Relaxed structures: amorphous Ti0.6Hf0.4O1.71N0.19 on 4H-SiC

The learned potential PET-MAD made the insulator by melting and quenching. DFT then relaxed each cell, the stacks only partly.

A periodic stack with two interfaces, and hydrogen caps where the channel is cut (C120H24Hf14N8O70Si120Ti21), relaxed in r2SCAN:
377
Lattice="9.2284 5.328 0 -9.2284 5.328 0 0 0 43.7329" pbc="T T T"
Si -3.059 5.329 0.049
Si 0.007 5.313 0.007
Si 6.13 5.313 0.004
Si -4.585 7.945 0.041
Si -1.534 7.965 0.054
C -0.012 1.78 0.627
C -4.602 4.442 0.629
C -1.531 4.411 0.589
C 1.537 4.428 0.63
C 4.604 4.418 0.598
C -6.155 7.088 0.581
C 0.002 7.091 0.636
C 3.084 7.096 0.587
C 6.141 7.097 0.569
C 1.554 9.748 0.582
C -1.534 9.768 0.588
C -3.061 7.091 0.684
Si -0.006 1.778 2.504
Si -4.615 4.437 2.512
Si -1.533 4.429 2.503
Si 1.538 4.438 2.509
Si 4.609 4.438 2.508
Si 7.692 4.443 2.502
Si -6.155 7.099 2.499
Si -3.074 7.101 2.545
Si 0.003 7.101 2.518
Si 3.079 7.103 2.49
Si 6.151 7.104 2.49
Si 1.543 9.762 2.492
C -1.538 0.888 3.142
C 1.538 0.888 3.142
C -6.152 3.552 3.142
C -3.076 3.552 3.142
C 0 3.552 3.142
C 3.076 3.552 3.142
C 6.152 3.552 3.142
C -4.614 6.216 3.142
C -1.538 6.216 3.142
C 1.538 6.216 3.142
C 4.614 6.216 3.142
C 0 8.88 3.142
Si -1.538 0.888 5.036
Si 1.538 0.888 5.036
Si -6.152 3.552 5.036
Si -3.076 3.552 5.036
Si 0 3.552 5.036
Si 3.076 3.552 5.036
Si 6.152 3.552 5.036
Si -4.614 6.216 5.036
Si -1.538 6.216 5.036
Si 1.538 6.216 5.036
Si 4.614 6.216 5.036
Si 0 8.88 5.036
C -3.076 1.776 5.666
C 0 1.776 5.666
C 3.076 1.776 5.666
C -7.69 4.44 5.666
C -4.614 4.44 5.666
C -1.538 4.44 5.666
C 1.538 4.44 5.666
C 4.614 4.44 5.666
C 7.69 4.44 5.666
C -3.076 7.104 5.666
C 0 7.104 5.666
C 3.076 7.104 5.666
Si -3.076 1.776 7.554
Si 0 1.776 7.554
Si 3.076 1.776 7.554
Si -7.69 4.44 7.554
Si -4.614 4.44 7.554
Si -1.538 4.44 7.554
Si 1.538 4.44 7.554
Si 4.614 4.44 7.554
Si 7.69 4.44 7.554
Si -3.076 7.104 7.554
Si 0 7.104 7.554
Si 3.076 7.104 7.554
C 0 0 8.178
C -4.614 2.664 8.178
C -1.538 2.664 8.178
C 1.538 2.664 8.178
C 4.614 2.664 8.178
C -6.152 5.328 8.178
C -3.076 5.328 8.178
C 0 5.328 8.178
C 3.076 5.328 8.178
C 6.152 5.328 8.178
C -1.538 7.992 8.178
C 1.538 7.992 8.178
Si 0 0 10.071
Si -4.614 2.664 10.071
Si -1.538 2.664 10.071
Si 1.538 2.664 10.071
Si 4.614 2.664 10.071
Si -6.152 5.328 10.071
Si -3.076 5.328 10.071
Si 0 5.328 10.071
Si 3.076 5.328 10.071
Si 6.152 5.328 10.071
Si -1.538 7.992 10.071
Si 1.538 7.992 10.071
C -3.076 1.776 10.702
C 0 1.776 10.702
C 3.076 1.776 10.702
C -7.69 4.44 10.702
C -4.614 4.44 10.702
C -1.538 4.44 10.702
C 1.538 4.44 10.702
C 4.614 4.44 10.702
C 7.69 4.44 10.702
C -3.076 7.104 10.702
C 0 7.104 10.702
C 3.076 7.104 10.702
H -3.076 1.776 11.772
H 0 1.776 11.772
H 3.076 1.776 11.772
H -7.69 4.44 11.772
H -4.614 4.44 11.772
H -1.538 4.44 11.772
H 1.538 4.44 11.772
H 4.614 4.44 11.772
H 7.69 4.44 11.772
H -3.076 7.104 11.772
H 0 7.104 11.772
H 3.076 7.104 11.772
H -3.076 1.776 15.632
H 0 1.776 15.632
H 3.076 1.776 15.632
H -7.69 4.44 15.632
H -4.614 4.44 15.632
H -1.538 4.44 15.632
H 1.538 4.44 15.632
H 4.614 4.44 15.632
H 7.69 4.44 15.632
H -3.076 7.104 15.632
H 0 7.104 15.632
H 3.076 7.104 15.632
C -3.076 1.776 16.702
C 0 1.776 16.702
C 3.076 1.776 16.702
C -7.69 4.44 16.702
C -4.614 4.44 16.702
C -1.538 4.44 16.702
C 1.538 4.44 16.702
C 4.614 4.44 16.702
C 7.69 4.44 16.702
C -3.076 7.104 16.702
C 0 7.104 16.702
C 3.076 7.104 16.702
Si 0 0 17.333
Si -4.614 2.664 17.333
Si -1.538 2.664 17.333
Si 1.538 2.664 17.333
Si 4.614 2.664 17.333
Si -6.152 5.328 17.333
Si -3.076 5.328 17.333
Si 0 5.328 17.333
Si 3.076 5.328 17.333
Si 6.152 5.328 17.333
Si -1.538 7.992 17.333
Si 1.538 7.992 17.333
C 0 0 19.227
C -4.614 2.664 19.227
C -1.538 2.664 19.227
C 1.538 2.664 19.227
C 4.614 2.664 19.227
C -6.152 5.328 19.227
C -3.076 5.328 19.227
C 0 5.328 19.227
C 3.076 5.328 19.227
C 6.152 5.328 19.227
C -1.538 7.992 19.227
C 1.538 7.992 19.227
Si -3.076 1.776 19.85
Si 0 1.776 19.85
Si 3.076 1.776 19.85
Si -7.69 4.44 19.85
Si -4.614 4.44 19.85
Si -1.538 4.44 19.85
Si 1.538 4.44 19.85
Si 4.614 4.44 19.85
Si 7.69 4.44 19.85
Si -3.076 7.104 19.85
Si 0 7.104 19.85
Si 3.076 7.104 19.85
C -3.076 1.776 21.738
C 0 1.776 21.738
C 3.076 1.776 21.738
C -7.69 4.44 21.738
C -4.614 4.44 21.738
C -1.538 4.44 21.738
C 1.538 4.44 21.738
C 4.614 4.44 21.738
C 7.69 4.44 21.738
C -3.076 7.104 21.738
C 0 7.104 21.738
C 3.076 7.104 21.738
Si -1.538 0.888 22.369
Si 1.538 0.888 22.369
Si -6.152 3.552 22.369
Si -3.076 3.552 22.369
Si 0 3.552 22.369
Si 3.076 3.552 22.369
Si 6.152 3.552 22.369
Si -4.614 6.216 22.369
Si -1.538 6.216 22.369
Si 1.538 6.216 22.369
Si 4.614 6.216 22.369
Si 0 8.88 22.369
C -1.538 0.888 24.262
C 1.538 0.888 24.262
C -6.152 3.552 24.262
C -3.076 3.552 24.262
C 0 3.552 24.262
C 3.076 3.552 24.262
C 6.152 3.552 24.262
C -4.614 6.216 24.262
C -1.538 6.216 24.262
C 1.538 6.216 24.262
C 4.614 6.216 24.262
C 0 8.88 24.262
Si -3.07 1.781 24.884
Si 0.006 1.778 24.892
Si 3.072 1.775 24.898
Si -4.608 4.445 24.886
Si -1.545 4.435 24.902
Si 1.533 4.439 24.916
Si 4.613 4.443 24.9
Si 7.686 4.439 24.899
Si -3.073 7.105 24.897
Si -0.002 7.103 24.91
Si 3.075 7.105 24.901
Si 1.538 9.765 24.898
C -3.057 1.797 26.758
C 0.02 1.78 26.782
C 3.071 1.776 26.79
C -1.558 4.431 26.8
C 1.523 4.446 26.834
C 7.678 4.45 26.798
C -4.601 4.461 26.762
C 4.609 4.452 26.796
C -3.071 7.117 26.799
C -0.008 7.106 26.824
C 3.083 7.117 26.813
C 1.535 9.764 26.796
Si -0.004 0.006 27.38
Si -1.508 2.649 27.418
Si -4.584 2.692 27.364
Si 4.605 2.666 27.385
Si -6.142 5.32 27.413
Si 3.072 5.339 27.426
Si -3.079 5.351 27.43
Si 6.143 5.37 27.419
Si -1.546 8.01 27.435
Si 1.537 7.992 27.43
Si 1.551 2.66 27.45
Si -0.044 5.32 27.457
O -0.013 0.028 29.029
O 4.588 2.66 29.023
O -4.481 2.776 29.002
O -6.042 5.222 29.024
O 6.116 5.575 29.031
O -1.378 2.575 29.086
O 1.56 2.608 29.121
O -0.276 5.272 29.078
O -3.078 5.436 29.112
O 3.03 5.35 29.076
O 1.481 7.972 29.101
O -1.571 8.061 29.112
Ti 5.96 6.984 30.273
Ti -0.045 8.819 30.317
Hf 0.165 1.624 30.385
Ti 3.17 3.853 30.394
Hf -4.78 4.491 30.386
Ti -1.479 4.633 30.377
Hf -3.245 7.618 30.54
Ti 2.527 6.979 30.622
O -2.98 3.568 30.951
O 4.753 3.834 31.109
O 4.477 6.599 31.06
O -0.187 3.577 31.22
O -1.643 1.039 31.296
O -8.504 5.005 31.336
O 2.232 5.188 31.391
O -1.735 6.179 31.445
N 3.079 8.648 31.446
N -4.597 6.254 31.46
N 0.733 7.661 31.487
O -1.676 8.779 31.604
O 2.275 2.598 31.772
Ti 1.731 9.228 32.554
Ti 1.089 4.034 32.678
Ti 7.474 5.136 32.766
Ti -5.613 6.886 32.846
Ti -0.844 7.136 32.947
O 0.342 5.723 33.252
O 4.802 2.826 33.411
O -6.517 5.18 33.553
O 6.065 5.828 33.552
O 0.264 2.865 33.691
O -0.29 0.245 33.788
O 0.812 8.169 34.063
O -1.718 8.787 34.15
O 2.255 4.527 34.233
O -1.904 6.319 34.344
O 3.354 6.873 34.523
Ti 1.665 6.436 34.629
O -4.416 3.699 34.729
O 2.642 1.936 34.853
Hf 5.361 7.127 34.943
O -4.299 6.152 34.995
Hf -3.381 7.909 35.018
Hf -0.266 1.862 35.307
N -2.036 2.81 35.283
Hf -2.736 4.679 35.415
Ti -0.451 9.635 35.416
Hf -5.997 5.273 35.635
Ti 2.655 3.503 35.669
O 4.554 3.951 35.949
O 7.702 5.561 35.965
O -8.199 5.354 36.18
O 1.143 5.995 36.281
O 0.929 3.042 36.614
O 2.669 8.915 36.87
O 4.747 6.792 36.973
O -0.415 8.611 37.03
N -4.12 4.618 37.149
O -2.879 7.16 37.158
O -6.14 6.585 37.304
O -1.422 4.894 37.366
O 2.788 4.265 37.642
Ti 4.602 5.045 37.64
O 6.289 4.378 37.784
Ti -4.997 3.209 37.879
Hf 0.6 4.876 37.89
Ti -2.916 5.633 38.23
Hf 1.211 9.716 38.157
Ti -1.852 8.369 38.31
Ti 2.18 2.308 38.424
O 1.17 0.812 39.171
O 0.574 3.298 39.258
O -6.288 3.836 39.336
O -3.794 3.148 39.413
O 1.221 6.084 39.364
O -0.332 9.066 39.413
O 4.689 5.638 39.528
O -1.74 6.646 39.47
O 3.328 2.807 39.718
O -4.082 5.773 39.851
O 7.634 6.218 39.988
O -3.031 8.652 40.066
Hf 5.91 7.046 40.676
Hf 0.118 1.889 40.766
Hf 4.272 4.072 40.833
Ti -5.094 4.29 40.78
Ti -2.936 6.859 40.92
Hf -1.33 9.745 41.011
Ti 1.455 6.155 41.172
N -4.565 2.83 41.929
N 2.976 5.257 41.941
N 0.051 0.099 41.993
O -1.587 2.552 41.974
O -6.004 5.213 42.046
O 6.053 5.268 42.029
O 1.395 2.631 42.092
O 0.088 5.376 42.093
O -3.011 5.47 42.146
O 1.497 7.78 42.054
O -4.41 7.893 42.121
O -1.602 7.958 42.124
Si -1.544 2.64 43.656
Si -4.625 2.691 43.658
Si 1.517 2.658 43.715
Si -9.188 5.35 43.686
Si -6.132 5.305 43.699
Si 3.054 5.311 43.682
Si 1.536 7.963 43.7

A periodic stack with two interfaces, and hydrogen caps where the channel is cut (C120H24Hf14N8O70Si120Ti21), relaxed in r2SCAN:
377
Lattice="9.2284 5.328 0 -9.2284 5.328 0 0 0 43.4633" pbc="T T T"
Si 0.033 0.031 0.006
Si 1.516 2.709 0.042
Si 4.652 2.693 -0.004
Si -1.511 8.015 0.027
Si 4.605 7.993 0.003
Si -6.146 5.394 0.065
Si -0.008 5.362 0.067
C -0.011 1.802 0.631
C 3.087 1.849 0.633
C -4.622 4.452 0.638
C -1.557 4.464 0.599
C 4.62 4.456 0.598
C 7.711 4.462 0.612
C -3.058 7.102 0.599
C 0.024 7.145 0.611
C 3.068 7.102 0.596
C 6.139 7.09 0.621
C -7.676 4.478 0.658
C 1.536 4.471 0.655
Si -0.004 1.779 2.514
Si 3.079 1.792 2.523
Si -7.687 4.445 2.526
Si -4.614 4.44 2.514
Si -1.547 4.442 2.504
Si 1.54 4.444 2.529
Si 4.614 4.443 2.504
Si 7.695 4.447 2.508
Si -3.073 7.098 2.504
Si 0.006 7.114 2.514
Si 3.074 7.101 2.499
Si 6.151 7.095 2.504
C -1.538 0.888 3.142
C 1.538 0.888 3.142
C -6.152 3.552 3.142
C -3.076 3.552 3.142
C 0 3.552 3.142
C 3.076 3.552 3.142
C 6.152 3.552 3.142
C -4.614 6.216 3.142
C -1.538 6.216 3.142
C 1.538 6.216 3.142
C 4.614 6.216 3.142
C 0 8.88 3.142
Si -1.538 0.888 5.036
Si 1.538 0.888 5.036
Si -6.152 3.552 5.036
Si -3.076 3.552 5.036
Si 0 3.552 5.036
Si 3.076 3.552 5.036
Si 6.152 3.552 5.036
Si -4.614 6.216 5.036
Si -1.538 6.216 5.036
Si 1.538 6.216 5.036
Si 4.614 6.216 5.036
Si 0 8.88 5.036
C -3.076 1.776 5.666
C 0 1.776 5.666
C 3.076 1.776 5.666
C -7.69 4.44 5.666
C -4.614 4.44 5.666
C -1.538 4.44 5.666
C 1.538 4.44 5.666
C 4.614 4.44 5.666
C 7.69 4.44 5.666
C -3.076 7.104 5.666
C 0 7.104 5.666
C 3.076 7.104 5.666
Si -3.076 1.776 7.554
Si 0 1.776 7.554
Si 3.076 1.776 7.554
Si -7.69 4.44 7.554
Si -4.614 4.44 7.554
Si -1.538 4.44 7.554
Si 1.538 4.44 7.554
Si 4.614 4.44 7.554
Si 7.69 4.44 7.554
Si -3.076 7.104 7.554
Si 0 7.104 7.554
Si 3.076 7.104 7.554
C 0 0 8.178
C -4.614 2.664 8.178
C -1.538 2.664 8.178
C 1.538 2.664 8.178
C 4.614 2.664 8.178
C -6.152 5.328 8.178
C -3.076 5.328 8.178
C 0 5.328 8.178
C 3.076 5.328 8.178
C 6.152 5.328 8.178
C -1.538 7.992 8.178
C 1.538 7.992 8.178
Si 0 0 10.071
Si -4.614 2.664 10.071
Si -1.538 2.664 10.071
Si 1.538 2.664 10.071
Si 4.614 2.664 10.071
Si -6.152 5.328 10.071
Si -3.076 5.328 10.071
Si 0 5.328 10.071
Si 3.076 5.328 10.071
Si 6.152 5.328 10.071
Si -1.538 7.992 10.071
Si 1.538 7.992 10.071
C -3.076 1.776 10.702
C 0 1.776 10.702
C 3.076 1.776 10.702
C -7.69 4.44 10.702
C -4.614 4.44 10.702
C -1.538 4.44 10.702
C 1.538 4.44 10.702
C 4.614 4.44 10.702
C 7.69 4.44 10.702
C -3.076 7.104 10.702
C 0 7.104 10.702
C 3.076 7.104 10.702
H -3.076 1.776 11.772
H 0 1.776 11.772
H 3.076 1.776 11.772
H -7.69 4.44 11.772
H -4.614 4.44 11.772
H -1.538 4.44 11.772
H 1.538 4.44 11.772
H 4.614 4.44 11.772
H 7.69 4.44 11.772
H -3.076 7.104 11.772
H 0 7.104 11.772
H 3.076 7.104 11.772
H -3.076 1.776 15.632
H 0 1.776 15.632
H 3.076 1.776 15.632
H -7.69 4.44 15.632
H -4.614 4.44 15.632
H -1.538 4.44 15.632
H 1.538 4.44 15.632
H 4.614 4.44 15.632
H 7.69 4.44 15.632
H -3.076 7.104 15.632
H 0 7.104 15.632
H 3.076 7.104 15.632
C -3.076 1.776 16.702
C 0 1.776 16.702
C 3.076 1.776 16.702
C -7.69 4.44 16.702
C -4.614 4.44 16.702
C -1.538 4.44 16.702
C 1.538 4.44 16.702
C 4.614 4.44 16.702
C 7.69 4.44 16.702
C -3.076 7.104 16.702
C 0 7.104 16.702
C 3.076 7.104 16.702
Si 0 0 17.333
Si -4.614 2.664 17.333
Si -1.538 2.664 17.333
Si 1.538 2.664 17.333
Si 4.614 2.664 17.333
Si -6.152 5.328 17.333
Si -3.076 5.328 17.333
Si 0 5.328 17.333
Si 3.076 5.328 17.333
Si 6.152 5.328 17.333
Si -1.538 7.992 17.333
Si 1.538 7.992 17.333
C 0 0 19.227
C -4.614 2.664 19.227
C -1.538 2.664 19.227
C 1.538 2.664 19.227
C 4.614 2.664 19.227
C -6.152 5.328 19.227
C -3.076 5.328 19.227
C 0 5.328 19.227
C 3.076 5.328 19.227
C 6.152 5.328 19.227
C -1.538 7.992 19.227
C 1.538 7.992 19.227
Si -3.076 1.776 19.85
Si 0 1.776 19.85
Si 3.076 1.776 19.85
Si -7.69 4.44 19.85
Si -4.614 4.44 19.85
Si -1.538 4.44 19.85
Si 1.538 4.44 19.85
Si 4.614 4.44 19.85
Si 7.69 4.44 19.85
Si -3.076 7.104 19.85
Si 0 7.104 19.85
Si 3.076 7.104 19.85
C -3.076 1.776 21.738
C 0 1.776 21.738
C 3.076 1.776 21.738
C -7.69 4.44 21.738
C -4.614 4.44 21.738
C -1.538 4.44 21.738
C 1.538 4.44 21.738
C 4.614 4.44 21.738
C 7.69 4.44 21.738
C -3.076 7.104 21.738
C 0 7.104 21.738
C 3.076 7.104 21.738
Si -1.538 0.888 22.369
Si 1.538 0.888 22.369
Si -6.152 3.552 22.369
Si -3.076 3.552 22.369
Si 0 3.552 22.369
Si 3.076 3.552 22.369
Si 6.152 3.552 22.369
Si -4.614 6.216 22.369
Si -1.538 6.216 22.369
Si 1.538 6.216 22.369
Si 4.614 6.216 22.369
Si 0 8.88 22.369
C -1.538 0.888 24.262
C 1.538 0.888 24.262
C -6.152 3.552 24.262
C -3.076 3.552 24.262
C 0 3.552 24.262
C 3.076 3.552 24.262
C 6.152 3.552 24.262
C -4.614 6.216 24.262
C -1.538 6.216 24.262
C 1.538 6.216 24.262
C 4.614 6.216 24.262
C 0 8.88 24.262
Si -0.004 1.774 24.89
Si -4.609 4.434 24.882
Si -1.539 4.434 24.89
Si 1.536 4.432 24.876
Si 4.612 4.435 24.877
Si -6.155 7.099 24.88
Si -3.076 7.098 24.911
Si 0 7.1 24.903
Si 3.079 7.099 24.875
Si 6.157 7.098 24.91
Si -1.541 9.763 24.9
Si 1.537 9.765 24.911
C 4.599 4.411 26.744
C 3.08 7.074 26.743
C -0.011 1.758 26.769
C -4.598 4.411 26.761
C -1.537 4.417 26.775
C 1.533 4.403 26.76
C -6.16 7.076 26.758
C -3.079 7.078 26.841
C 0.002 7.08 26.81
C 6.164 7.075 26.825
C -1.551 9.74 26.788
C 1.538 9.752 26.834
Si 3.066 5.295 27.331
Si 1.529 2.621 27.366
Si 4.586 2.647 27.397
Si -1.53 2.651 27.448
Si -6.117 5.305 27.383
Si -3.064 5.279 27.41
Si 0.003 5.287 27.39
Si 6.124 5.279 27.419
Si 9.196 5.313 27.42
Si -1.529 7.978 27.435
Si 1.556 7.956 27.415
Si 4.612 7.96 27.394
O -0.162 0.1 29.032
O 1.525 2.583 29.043
O 4.426 2.693 29.027
O 0.027 5.127 29.027
O 5.956 5.135 29.027
O 2.992 5.29 29.003
O -5.873 5.387 29.014
O 1.702 7.832 29.035
O -1.423 2.72 29.098
O -3.013 5.092 29.083
O -1.487 8.001 29.082
N 4.507 7.985 29.119
Ti 3.098 7.135 30.047
Ti -4.487 4.221 30.246
Hf -0.106 1.606 30.313
Ti 1.566 4.467 30.279
Ti -6.149 6.892 30.307
Ti -1.487 4.672 30.419
Hf 4.951 4.233 30.464
Ti -1.502 8.129 30.879
O 2.999 3.355 30.991
O -7.583 6.127 31.036
O 0.044 3.697 31.114
O 1.473 6.057 31.06
O -3.393 7.768 31.203
O -5.04 5.782 31.331
O 4.032 5.849 31.277
O 3.334 8.546 31.32
N -3.006 4.158 31.5
N -1.288 6.272 31.539
O 6.717 4.513 31.636
O 0.046 8.803 31.608
O -0.909 1.21 32.015
Ti 1.704 9.264 32.219
Hf -3.333 6.15 32.376
O 5.752 7.103 32.488
Ti 7.101 5.684 33.012
Hf 0.471 6.206 32.971
O 2.244 4.931 33.203
Hf 3.777 6.512 33.225
N 1.783 7.691 33.383
Ti -3.03 3.119 33.59
O -7.764 4.887 33.659
O -4.485 6.895 33.861
O -2.522 5.009 33.994
O 5.293 5.261 34.045
O 1.259 2.493 34.331
O -1.775 2.132 34.37
O -4.737 2.858 34.41
O 8.226 4.989 34.389
O -0.787 7.251 34.373
Ti 1.842 4.099 34.776
O 0.271 5.064 34.761
Hf 0.464 8.839 34.872
O 3.252 5.947 35.24
Hf -0.071 1.397 35.361
Ti -1.576 5.601 35.475
Ti -4.498 7.318 35.548
O 5.911 3.454 35.761
Ti 4.82 5.044 35.824
O 3.379 3.558 36.028
Ti 3.687 7.731 36.142
O -8.31 5.14 36.224
O 1.753 7.9 36.217
O -1.629 3.994 36.258
N -3.036 6.429 36.631
O 5.372 6.737 36.581
O -5.716 6.5 36.728
O -5.095 3.849 37.025
O 7.908 6.087 37.02
N 0.862 2.672 37.097
O -0.604 8.399 37.088
O -0.066 5.768 37.644
Hf -2.524 8.291 37.624
Ti 2.585 2.604 37.667
O 3.021 6.558 37.704
O 5.366 4.624 37.821
Ti 1.159 7.107 37.881
Hf -4.389 5.366 38.019
Hf 0.068 10.181 38.003
Hf -0.791 3.883 38.052
Ti 6.402 6.181 38.13
O -2.673 4.485 38.872
O 1.242 8.683 38.908
O 3.027 4.01 38.974
O -1.632 2.127 39.162
O 7.486 4.525 39.17
Ti 3.481 5.726 39.237
O -5.52 6.719 39.177
O -3.053 7.567 39.439
O -8.215 5.873 39.452
O 5.124 6.782 39.451
O 0.4 3.657 39.712
O 1.733 6.186 39.702
O -5.117 4.346 39.803
Hf -3.272 3.178 40.462
Hf -7.127 4.38 40.542
Hf -0.137 1.876 40.7
Ti -2.644 8.887 40.737
Ti -4.753 6.299 40.834
Ti 1.359 4.723 40.888
N -1.695 2.652 41.744
O -3.291 5.247 41.733
O 0.174 0.126 41.825
O 1.36 2.852 41.847
O 6.178 5.048 41.779
O 2.987 5.16 41.778
N -6.131 5.676 41.833
O -4.36 7.955 41.781
O -1.51 8.073 41.82
O 1.656 8.288 41.823
O -4.607 2.666 41.857
O 0.066 5.405 41.883
Si -1.579 2.676 43.44
Si -3.106 5.316 43.403
Si 3.077 5.327 43.432
Si 6.163 5.319 43.423
Si 1.571 8.055 43.44
